Computed properties of CsMgBeCl5 (P1)

CsMgBeCl5 was built from CsBe2Cl5 (C2; itself a constructed crystal) by replacing 50% of the Be by Mg in an ordered pattern.

Structure relaxed by PBEsol in a DFT program. Relaxed separately: the hybrid HSE06 and the machine-learned potential PET-OMat-S.

Computing times, on virtual CPUs of a shared AMD EPYC server
Method | k-points | One run
PBEsol | 5×5×3 | 66 s on 1 CPU
r2SCAN | 5×5×3 | 36 s on 1 CPU
r2SCAN0 | 3×3×2 | 93 s on 1 CPU
HSE06 | 3×3×2 | 49 s on 1 CPU
PET-OMat-S | n/a | under 1 s on 1 CPU
One run is the wall time to compute the 8-atom cell from scratch, at fixed geometry with those k-points, plus any analysis of its bands, orbitals and charges, which differs between methods. Semilocal runs correct the energies, forces and stresses of r2SCAN0 and HSE06 for a coarse k-mesh, and a single run's time leaves them out.

The HSE06 k-mesh is coarse, which can put its gap about 0.05 eV off.

Band gap (eV): PBEsol gives 5.22, HSE06 gives 6.65
Formation energy (eV/atom): PBEsol gives −1.791, HSE06 gives −1.881, PET-OMat-S gives −1.924
Volume per atom (Å³): PBEsol gives 28.53, HSE06 gives 30.80, PET-OMat-S gives 31.36
Mean static permittivity: PBEsol gives 6.0
Bulk modulus (GPa): PBEsol gives 8, HSE06 gives 7, PET-OMat-S gives 7
Harmonic-mean electron mass (m_e): PBEsol gives 0.435, HSE06 gives 0.446

In PBEsol the gap is direct; the valence edge is mainly Cl p.

At 0 K, PBEsol finds no imaginary vibration at the zone centre. Its PBEsol energy of mixing from CsBe2Cl5 and CsMg2Cl5 in the C2 structure is −3 meV/atom.

{"space_group": "P1 (No. 1)", "abc_angstrom": [5.62, 5.964, 7.753], "angles": [95.72, 91.16, 117.7], "sites": [["Mg", "1a", 0.5226, 0.3282, 0.5852], ["Be", "1a", 0.1818, 0.6674, 0.4012], ["Cl", "1a", 0.108, 0.9699, 0.4724], ["Cl", "1a", 0.6608, 0.3315, 0.8646], ["Cl", "1a", 0.3535, 0.6853, 0.1829], ["Cl", "1a", 0.8095, 0.3532, 0.3632], ["Cl", "1a", 0.3962, 0.6588, 0.6138], ["Cs", "1a", 0.9967, 0.0057, 0.0168]]}